Relaxed crystal structures

Sc4CSe3 (R-3m), relaxed in r2SCAN:
{"group": "R-3m", "cell": {"a": 3.647, "c": 38.105}, "sites": [["Sc", "6c", 0, 0, 0.1234], ["Sc", "6c", 0, 0, 0.3637], ["C", "3a", 0, 0, 0], ["Se", "6c", 0, 0, 0.2537], ["Se", "3b", 0, 0, 0.5]]}

Sc4CSe3 (Cmmm), relaxed in r2SCAN:
{"group": "Cmmm", "cell": {"a": 7.587, "b": 10.621, "c": 3.666}, "sites": [["Sc", "4g", 0.2935, 0, 0], ["Sc", "4j", 0, 0.2829, 0.5], ["C", "2c", 0.5, 0, 0.5], ["Se", "2d", 0, 0, 0.5], ["Se", "4e", 0.25, 0.25, 0]]}
